Relaxed structures from a DFT study of these cases:
- perovskite CaTiO3 with 4 La for Ca and 4 Al for Ti in 8 formula units; one quasi-random cell, stress-free
- perovskite LaAlO3; stress-free

They can include metastable forms, forms that only their symmetry keeps from distorting, and reference structures, such as a clean host or a free molecule. Many lattices were held, and may come from another functional. Learned potentials proposed many of the starting structures, and made any amorphous part.

A crystal, started in the perovskite structure (4 Al, 4 Ca, 4 La, 24 O and 4 Ti atoms), loosely relaxed in PBEsol with the lattice free:
40
Lattice="7.6299 -0.0029 0.0092 -0.0029 7.6104 0.0046 0.0092 0.0047 7.5652" pbc="T T T"
O 1.598 2.264 0.02
Ca 7.559 3.969 0.02
O 1.914 5.376 0.026
O 5.686 5.893 0.017
Ca 0.017 7.47 0.043
O 1.998 7.602 1.54
O 3.83 2.007 1.583
O 5.849 3.798 1.698
Ti 1.882 1.843 1.888
Ti 5.769 1.843 1.889
O 3.808 5.584 1.929
Al 1.877 5.725 1.906
Al 5.743 5.707 1.907
O 7.627 5.808 1.899
O 5.572 7.577 2.132
O 0.019 1.749 2.286
O 1.831 3.812 2.256
O 2.318 1.625 3.802
O 5.477 2.147 3.811
La 3.794 3.834 3.78
La 7.52 3.817 3.797
O 5.742 5.473 3.798
O 1.896 6.051 3.786
Ca 3.895 7.477 3.799
Ca 7.45 7.467 3.805
O 0.01 1.774 5.328
O 1.84 3.805 5.34
O 5.576 7.6 5.461
Ti 1.858 1.867 5.672
Al 5.753 1.861 5.686
O 3.829 5.601 5.668
Al 5.732 5.723 5.687
Ti 1.863 5.752 5.666
O 7.607 5.803 5.707
O 5.852 3.785 5.906
O 3.844 2.001 6.018
O 1.989 0.009 6.088
O 6.033 1.611 7.57
La 3.876 3.884 7.566
La 3.961 7.593 7.56

A crystal, started in the perovskite structure (AlCaLaTiO6), loosely relaxed in PBEsol with the lattice free:
{"group": "Cc", "cell": {"a": 10.746, "b": 10.786, "c": 7.592, "beta": 90.0}, "sites": [["Al", "4a", 0.2521, 0.4993, 0.2469], ["Al", "4a", 0.4997, 0.2527, 0.2483], ["Ca", "4a", 0.2498, 0.2654, 0.9982], ["Ca", "4a", 0.4889, 0.4934, 0.0066], ["La", "4a", 0.0029, 0.4977, 0.9918], ["La", "4a", 0.2508, 0.2615, 0.4951], ["O", "4a", 0.0169, 0.2302, 0.5004], ["O", "4a", 0.1037, 0.1036, 0.7791], ["O", "4a", 0.1091, 0.3929, 0.2533], ["O", "4a", 0.1428, 0.3569, 0.7458], ["O", "4a", 0.1471, 0.1457, 0.214], ["O", "4a", 0.2493, 0.4973, 0.9968], ["O", "4a", 0.2548, 0.0347, 0.5003], ["O", "4a", 0.3565, 0.3563, 0.2472], ["O", "4a", 0.3579, 0.1433, 0.7849], ["O", "4a", 0.3922, 0.3943, 0.74], ["O", "4a", 0.3966, 0.1059, 0.2239], ["O", "4a", 0.485, 0.2312, 0.4964], ["Ti", "4a", 0.243, 0.0017, 0.7501], ["Ti", "4a", 0.4988, 0.2557, 0.7488]]}

A crystal, started in the perovskite structure (4 Al, 4 Ca, 4 La, 24 O and 4 Ti atoms), relaxed in PBEsol with the lattice free:
40
Lattice="7.619 -0.0031 0.0099 -0.0031 7.6089 0.0045 0.0099 0.0045 7.5747" pbc="T T T"
O 2.291 2.131 0.015
La 3.864 3.929 0.018
Ca 7.493 3.987 0.014
O 1.849 5.37 0.022
O 5.816 5.827 0.018
La 3.788 7.596 0.017
O 7.617 2.169 1.567
O 1.702 7.6 1.554
O 5.519 3.831 1.812
O 3.808 5.892 1.796
Ti 1.878 1.837 1.915
Ti 5.768 1.865 1.905
Al 1.882 5.726 1.903
Al 5.754 5.73 1.904
O 0.012 5.505 2.026
O 5.931 7.604 2.015
O 3.8 1.687 2.231
O 2.092 3.808 2.229
O 1.473 1.636 3.796
O 5.995 2.072 3.815
La 0.031 3.83 3.772
La 3.94 3.803 3.811
O 5.625 5.608 3.802
O 1.991 6.033 3.79
Ca 7.541 7.431 3.803
Ca 3.992 7.483 3.823
O 3.806 1.725 5.37
O 2.065 3.802 5.369
O 5.912 0.021 5.581
O 7.61 5.535 5.584
Ti 1.848 1.886 5.699
Al 5.738 1.886 5.697
Ti 1.871 5.753 5.68
Al 5.744 5.753 5.702
O 5.542 3.813 5.803
O 3.834 5.866 5.798
O 7.615 2.129 6.038
O 1.73 0.005 6.07
Ca 7.471 0.034 7.553
O 5.397 1.787 7.576

A crystal, started in the perovskite structure (4 Al, 4 Ca, 4 La, 24 O and 4 Ti atoms), relaxed in r2SCAN+rVV10 with the lattice free:
40
Lattice="7.6282 0.001 0.0102 0.001 7.6176 0.0055 0.0102 0.0055 7.5771" pbc="T T T"
O 2.279 2.135 0.016
La 3.878 3.929 0.018
Ca 7.515 3.979 0.014
O 1.858 5.4 0.027
O 5.807 5.806 0.018
La 3.821 7.603 0.015
O 7.629 2.156 1.572
O 1.723 7.607 1.57
O 5.553 3.841 1.841
O 3.817 5.884 1.817
Ti 1.878 1.838 1.913
Ti 5.776 1.867 1.907
Al 1.883 5.738 1.905
Al 5.766 5.741 1.905
O 0.013 5.536 2.006
O 5.924 7.611 1.982
O 3.809 1.707 2.222
O 2.079 3.821 2.215
O 1.495 1.639 3.798
O 6.013 2.03 3.82
La 0.013 3.845 3.773
La 3.934 3.833 3.812
O 5.654 5.649 3.803
O 1.982 6.029 3.788
Ca 3.983 7.508 3.827
Ca 7.538 7.46 3.808
O 3.818 1.751 5.384
O 2.047 3.812 5.388
O 5.892 0.022 5.621
O 7.617 5.575 5.606
Ti 1.847 1.889 5.701
Al 5.75 1.888 5.699
Ti 1.871 5.763 5.684
Al 5.754 5.765 5.703
O 5.581 3.821 5.774
O 3.846 5.856 5.781
O 7.623 2.111 6.032
O 1.75 0.008 6.058
O 5.415 1.823 7.575
Ca 7.496 7.617 7.569

A crystal, started in the perovskite structure (4 Al, 4 Ca, 4 La, 24 O and 4 Ti atoms), relaxed in LDA with the lattice free:
40
Lattice="7.5544 -0.0019 0.0106 -0.0019 7.5424 0.0049 0.0106 0.0049 7.5062" pbc="T T T"
O 2.278 2.11 0.016
La 3.835 3.894 0.018
Ca 7.43 3.959 0.015
O 1.839 5.32 0.024
O 5.761 5.766 0.018
La 3.76 7.531 0.017
O 7.554 2.153 1.541
O 1.686 7.531 1.533
O 5.481 3.799 1.809
O 3.778 5.838 1.795
Ti 1.858 1.821 1.897
Ti 5.719 1.85 1.889
Al 1.865 5.678 1.886
Al 5.708 5.682 1.887
O 0.013 5.458 1.998
O 5.885 7.536 1.984
O 3.77 1.671 2.217
O 2.072 3.775 2.209
La 0.026 3.797 3.741
O 1.45 1.615 3.764
O 5.954 2.034 3.783
La 3.906 3.778 3.776
O 5.59 5.577 3.768
O 1.967 5.988 3.753
Ca 3.962 7.417 3.788
Ca 7.47 7.365 3.768
O 3.776 1.709 5.317
O 2.046 3.769 5.321
O 5.864 0.022 5.545
O 7.545 5.49 5.543
Ti 1.831 1.868 5.647
Al 5.692 1.871 5.646
Ti 1.855 5.705 5.63
O 5.504 3.781 5.737
Al 5.698 5.706 5.65
O 3.805 5.815 5.733
O 1.712 0.006 6.026
O 7.549 2.113 5.996
Ca 7.406 0.039 7.488
O 5.347 1.785 7.506
